Relaxed structures: Fm-3m Pt(100) on C2/m CuAl(001)

3 cells of Pt(100) on 1 of CuAl(001), with [001] along [010]; the film is strained by +3.2% and +1.1% in the plane and −3.5% along its normal. The learned potential PET-MAD placed the film on the substrate, for up to three pairs of terminations. DFT then relaxed up to 6 Å on each side of the interface, with the rest of the substrate held and the rest of the film rigid, and the same atoms of each slab alone.

The interface (Al15Cu15Pt18), relaxed in r2SCAN+rVV10:
48
Lattice="4.0622 0 0 2.0311 5.966 0 0 0 40.32" pbc="T T F"
Cu 4.061 2.421 6.921
Cu 2.027 4.031 6.969
Al 4.059 0.181 8.047
Al 2.029 2.011 8.12
Al 4.056 4.26 8.457
Cu 2.03 0.346 9.787
Cu 4.06 1.959 9.785
Cu 4.059 4.131 11.05
Al 2.031 5.558 11.008
Al 2.03 2.704 11.061
Cu 2.031 0.349 12.315
Cu 4.062 1.987 12.383
Al 4.062 4.069 13.627
Al 4.062 0.113 13.842
Al 2.031 2.123 14.058
Cu 2.031 4.204 15.302
Cu 4.062 5.842 15.369
Cu 2.031 2.064 16.647
Al 4.062 3.508 16.621
Al 4.062 0.62 16.673
Cu 2.031 4.228 17.936
Cu 4.061 5.873 17.963
Al 2.035 1.96 19.253
Al 4.064 4.045 19.48
Al 4.064 0.051 19.63
Cu 4.062 2.102 20.864
Cu 2.034 3.805 20.868
Cu 2.038 5.923 22.167
Al 2.035 1.786 22.355
Al 4.066 4.119 22.382
Pt 4.067 1.973 23.827
Pt 2.036 3.931 23.866
Pt 4.068 5.942 23.992
Pt 2.036 1.978 25.914
Pt 4.065 3.921 25.915
Pt 2.037 5.94 25.918
Pt 4.068 1.954 27.828
Pt 2.034 3.952 27.824
Pt 4.068 5.934 27.807
Pt 2.035 1.958 29.682
Pt 4.066 3.947 29.682
Pt 2.035 5.935 29.682
Pt 4.068 1.958 31.574
Pt 2.037 3.947 31.574
Pt 4.068 5.936 31.574
Pt 2.036 1.96 33.419
Pt 4.067 3.948 33.419
Pt 2.036 5.937 33.419

The strained slab of Fm-3m Pt(100) alone (Pt18), relaxed in r2SCAN+rVV10:
18
Lattice="4.0622 0 0 2.0311 5.966 0 0 0 22.4" pbc="T T F"
Pt 4.067 1.961 6.549
Pt 2.035 3.95 6.549
Pt 4.066 5.939 6.549
Pt 2.035 1.961 8.391
Pt 4.066 3.95 8.391
Pt 2.035 5.939 8.391
Pt 4.065 1.961 10.263
Pt 2.034 3.95 10.263
Pt 4.065 5.938 10.263
Pt 2.034 1.961 12.145
Pt 4.065 3.95 12.145
Pt 2.034 5.939 12.145
Pt 4.066 1.961 14.037
Pt 2.035 3.95 14.037
Pt 4.066 5.939 14.037
Pt 2.035 1.963 15.882
Pt 4.066 3.951 15.882
Pt 2.035 5.94 15.882

The interface (Al15Cu15Pt18), relaxed in r2SCAN+rVV10:
48
Lattice="4.0622 0 0 2.0311 5.966 0 0 0 40.32" pbc="T T F"
Cu 4.055 0.29 7.082
Al 2.024 1.685 7.076
Al 4.056 4.882 7.222
Cu 4.058 2.494 8.227
Cu 2.026 4.038 8.273
Al 4.062 0.186 9.569
Al 2.03 2.207 9.814
Al 4.058 4.18 10.06
Cu 2.03 0.324 11.275
Cu 4.061 1.933 11.308
Al 2.031 2.684 12.616
Cu 4.062 4.128 12.59
Al 2.031 5.571 12.564
Cu 2.031 0.349 13.868
Cu 4.062 1.987 13.935
Al 4.062 4.069 15.179
Al 4.062 0.113 15.395
Al 2.031 2.123 15.61
Cu 2.031 4.204 16.854
Cu 4.062 5.842 16.922
Al 4.063 0.61 18.228
Cu 2.031 2.056 18.181
Al 4.062 3.506 18.172
Cu 2.031 4.199 19.519
Cu 4.064 5.85 19.5
Al 2.031 1.933 20.769
Al 4.064 4.091 21.078
Al 4.061 0.046 21.17
Cu 4.061 2.069 22.291
Cu 2.033 3.81 22.295
Pt 2.033 5.941 23.728
Pt 4.065 4.079 23.828
Pt 2.032 1.839 23.883
Pt 2.035 3.956 25.745
Pt 4.062 1.948 25.753
Pt 4.062 5.923 25.807
Pt 2.03 1.965 27.664
Pt 4.065 3.925 27.666
Pt 2.032 5.929 27.674
Pt 4.063 1.951 29.534
Pt 2.031 3.94 29.534
Pt 4.063 5.928 29.534
Pt 2.033 1.951 31.427
Pt 4.064 3.94 31.427
Pt 2.033 5.928 31.427
Pt 4.064 1.952 33.272
Pt 2.032 3.941 33.272
Pt 4.064 5.93 33.272

The interface (Al15Cu15Pt18), relaxed in r2SCAN+rVV10:
48
Lattice="4.0622 0 0 2.0311 5.966 0 0 0 40.32" pbc="T T F"
Al 4.059 0.045 7.046
Al 2.025 2.29 7.056
Al 4.056 4.137 7.411
Cu 2.03 0.354 8.611
Cu 4.059 1.963 8.647
Al 2.029 5.584 9.921
Al 2.029 2.708 9.957
Cu 4.058 4.15 9.988
Cu 2.029 0.366 11.247
Cu 4.06 1.979 11.27
Al 4.062 4.069 12.517
Al 4.062 0.113 12.733
Al 2.031 2.123 12.948
Cu 2.031 4.204 14.193
Cu 4.062 5.842 14.26
Cu 2.031 2.064 15.538
Al 4.062 3.508 15.512
Al 4.062 0.62 15.564
Cu 2.031 4.252 16.816
Cu 4.062 5.889 16.884
Al 2.029 1.991 18.131
Al 4.063 4.026 18.36
Al 4.065 0.062 18.534
Cu 4.06 2.132 19.789
Cu 2.033 3.762 19.819
Cu 2.032 5.93 21.047
Al 2.031 1.389 21.223
Al 4.063 4.53 21.279
Cu 4.062 2.132 22.289
Cu 2.033 3.749 22.313
Pt 2.031 5.921 23.738
Pt 2.03 1.794 23.874
Pt 4.064 4.072 23.881
Pt 4.06 1.927 25.764
Pt 2.034 3.937 25.767
Pt 4.064 5.914 25.83
Pt 2.03 1.955 27.681
Pt 4.064 3.905 27.682
Pt 2.032 5.916 27.692
Pt 4.063 1.937 29.552
Pt 2.031 3.926 29.552
Pt 4.063 5.915 29.552
Pt 2.033 1.938 31.444
Pt 4.064 3.926 31.444
Pt 2.033 5.915 31.444
Pt 4.064 1.939 33.289
Pt 2.032 3.927 33.289
Pt 4.064 5.916 33.289
